Relaxed surfaces of IrReY2CaH12 (R3m)

Miller indices refer to the conventional cell with roughly a = 5.0 Å, c = 24.4 Å. A slab's termination, or an adsorbate's site, needn't be the most stable one. Unless it was free, the lattice is the bulk crystal's, which may come from another functional.

A (0001) slab (2 Ca, 24 H, 2 Ir, 2 Re and 4 Y atoms), relaxed in r2SCAN with the first 17 atoms held:
34
Lattice="4.9815 0 0 -2.4908 4.3141 0 0 0 29.5433" pbc="T T F"
Y 2.491 1.438 11.848
H 0 1.48 11.841
H -1.209 3.574 11.841
H 1.209 3.574 11.841
Ir 0 2.876 12.761
H -1.159 2.207 13.737
H 1.159 2.207 13.737
H 0 4.215 13.737
Y 0 2.876 15.806
H 1.224 0.706 15.929
H 3.758 0.706 15.929
H 2.491 2.901 15.929
Re 0 0 16.991
Ca 2.491 1.438 17.841
H 0 1.445 18.002
H -1.24 3.592 18.002
H 1.24 3.592 18.002
H 2.491 0.013 7.681
H 1.257 2.151 7.681
H 3.725 2.151 7.681
Y 0 0 7.764
Re 2.491 1.438 8.729
Ca 0 2.876 9.721
H 1.24 0.716 9.75
H 3.742 0.716 9.75
H 2.491 2.883 9.75
H 2.491 0.008 19.967
H 1.252 2.153 19.967
H 3.729 2.153 19.967
Y 0 0 20.302
Ir 2.491 1.438 20.854
H 1.409 0.813 21.924
H 3.573 0.813 21.924
H 2.491 2.688 21.924

A (11-20) slab (5 Ca, 60 H, 5 Ir, 5 Re and 10 Y atoms), relaxed in r2SCAN:
85
Lattice="8.6482 0 0 -2.8695 8.1372 0 0 0 27.7655" pbc="T T F"
H 3.771 5.061 7.714
H 5.13 7.133 7.69
H 0.585 0.87 7.797
H 2.334 3.003 7.816
Ca 2.849 7.01 8.803
H 7.244 0.871 8.862
H 4.476 3.063 8.947
H -1.526 7.121 8.912
Re 3.047 4.098 9.03
H 1.576 5.105 8.981
Y 5.684 5.092 9.022
Ir 5.719 8.027 8.952
Y 2.542 1.255 9.188
H 0.726 7.224 10.044
H 5.079 1.061 10.058
H 5.011 7.051 10.13
H 0.562 0.866 10.167
H 6.543 3.067 10.179
H -0.785 4.979 10.216
H 2.22 3.161 10.283
H 3.687 5.156 10.277
Re 4.375 0.048 11.318
Y 7.219 1.005 11.336
H 2.918 7.144 11.282
H 2.914 1.049 11.433
H -0.114 3.095 11.392
Ir 7.175 4.034 11.392
Y 1.388 5.086 11.366
H 5.846 5.056 11.411
Ca 4.307 3.048 11.455
H 5.08 1.008 12.62
H 6.553 3.077 12.614
H -0.779 4.99 12.55
H 3.697 5.156 12.648
H 0.755 7.18 12.57
H 0.594 0.968 12.727
H 2.211 3.087 12.677
H 5.052 7.169 12.676
Y 2.765 1.023 13.883
H 7.22 0.996 13.883
H 4.417 3.093 13.883
Re 2.982 4.121 13.883
H 1.51 5.101 13.883
Y 5.83 5.131 13.883
Ca 2.785 7.117 13.883
H -1.581 7.211 13.883
Ir 5.687 8.136 13.883
H 0.594 0.968 15.038
H 5.08 1.008 15.145
H 2.211 3.087 15.089
H 3.697 5.156 15.118
H 5.052 7.169 15.09
H 6.553 3.077 15.151
H -0.779 4.99 15.215
H 0.755 7.18 15.195
H 2.914 1.049 16.333
Ca 4.307 3.048 16.31
Re 4.375 0.048 16.447
Y 7.219 1.005 16.429
H -0.114 3.095 16.374
Ir 7.175 4.034 16.374
Y 1.388 5.086 16.399
H 5.846 5.056 16.354
H 2.918 7.144 16.484
H 2.22 3.161 17.483
H -0.785 4.979 17.549
H 3.687 5.156 17.489
H 0.562 0.866 17.598
H 6.543 3.067 17.586
H 5.011 7.051 17.635
H 5.079 1.061 17.708
H 0.726 7.224 17.721
Y 2.542 1.255 18.578
Re 3.047 4.098 18.736
Y 5.684 5.092 18.744
H 4.476 3.063 18.819
H 1.576 5.105 18.785
Ir 5.719 8.027 18.813
H 7.244 0.871 18.904
H -1.526 7.121 18.853
Ca 2.849 7.01 18.962
H 2.334 3.003 19.95
H 0.585 0.87 19.969
H 3.771 5.061 20.051
H 5.13 7.133 20.075

A (01-15) slab (4 Ca, 48 H, 4 Ir, 4 Re and 8 Y atoms), relaxed in r2SCAN with the first 26 atoms held:
68
Lattice="4.9815 0 0 2.4908 10.8728 0 0 0 28.9061" pbc="T T F"
Re 2.491 6.386 12.119
Y 4.982 4.546 12.414
H 2.491 4.655 12.476
H 3.773 10.054 12.504
H 6.19 10.054 12.504
H 2.491 1.027 13.278
H 3.742 6.667 13.329
H 6.221 6.667 13.329
Ir 4.982 10.282 13.636
H 1.224 3.204 14.122
H 3.758 3.204 14.122
Y 2.491 8.647 14.111
H 4.982 8.669 14.075
Ca 2.491 5.122 14.838
H 3.822 10.572 14.784
H 6.141 10.572 14.784
H 4.982 5.247 14.939
Re 4.982 3.533 15.355
Y 2.491 1.693 15.65
H 4.982 1.802 15.712
H 3.7 7.201 15.74
H 6.263 7.201 15.74
H 2.491 9.047 16.514
H 1.251 3.814 16.565
H 3.73 3.814 16.565
Ir 2.491 7.429 16.872
H 3.713 8.954 7.729
H 6.25 8.954 7.729
Ca 4.982 0.064 8.319
H 2.491 0.104 8.478
Re 4.982 9.256 8.942
H 4.982 7.511 9.236
H 1.161 2.085 9.297
H 3.82 2.085 9.297
Y 2.491 7.664 9.29
H 4.982 3.853 10.096
H 3.711 9.559 10.123
H 6.252 9.559 10.123
Ir 4.982 2.251 10.481
H 4.982 0.606 10.834
Y 2.491 0.727 10.828
H 3.702 6.071 10.874
H 6.261 6.071 10.874
H 1.174 2.564 11.623
H 3.807 2.564 11.623
Ca 4.982 7.995 11.615
H 2.491 8.102 11.688
H 2.491 5.816 17.283
H 1.278 0.311 17.362
H 3.704 0.311 17.362
Y 4.982 5.754 17.368
Ca 4.982 2.255 18.031
H 3.659 7.719 18.026
H 6.304 7.719 18.026
H 2.491 2.285 18.134
Re 2.491 0.589 18.626
Y 2.491 9.814 18.664
H 1.227 4.26 18.957
H 3.754 4.26 18.957
H 4.982 9.732 19.024
H 4.982 6.019 19.832
H 1.242 0.832 19.854
H 3.74 0.832 19.854
Ir 4.982 4.395 20.108
Y 2.491 2.902 20.386
H 4.982 2.773 20.582
H 1.125 4.714 21.268
H 3.856 4.714 21.268

A (01-12) slab (3 Ca, 36 H, 3 Ir, 3 Re and 6 Y atoms), relaxed in r2SCAN with the first 17 atoms held:
51
Lattice="4.9815 0 0 0 8.6482 0 0 0 25.5282" pbc="T T F"
Ca 2.491 1.378 11.719
H 0 1.532 11.766
H 1.282 3.644 11.777
H 3.7 3.644 11.777
H 2.491 5.645 11.804
H 1.224 7.98 11.773
H 3.758 7.98 11.773
Ir 2.491 4.279 12.742
Re 0 0.098 12.792
H 1.332 4.977 13.698
H 3.65 4.977 13.698
H 1.251 0.811 13.81
H 3.73 0.811 13.81
Y 0 2.94 13.794
H 2.491 2.947 13.752
Y 2.491 7.151 13.754
H 0 7.275 13.771
Ca 0 2.848 7.577
H 2.491 2.981 7.691
H 1.16 5.069 7.696
H 3.821 5.069 7.696
H 0 6.982 7.718
H 1.227 0.822 7.76
H 3.755 0.822 7.76
Ir 0 5.678 8.723
Re 2.491 1.563 8.763
Y 0 8.543 9.493
Y 2.491 4.425 9.611
H 1.177 6.418 9.646
H 3.805 6.418 9.646
H 2.491 0.065 9.693
H 1.211 2.264 9.74
H 3.771 2.264 9.74
H 0 4.306 9.698
Ca 0 8.607 15.719
H 2.491 0.035 15.891
H 1.274 6.56 15.896
H 3.707 6.56 15.896
H 1.194 2.176 16.017
H 3.788 2.176 16.017
H 0 4.13 15.998
Ir 0 2.811 17.011
Re 2.491 7.281 16.968
Y 0 5.786 17.62
Y 2.491 1.364 17.815
H 0 1.479 18.024
H 1.167 3.523 17.958
H 3.815 3.523 17.958
H 2.491 5.812 17.968
H 1.243 7.953 18.03
H 3.738 7.953 18.03
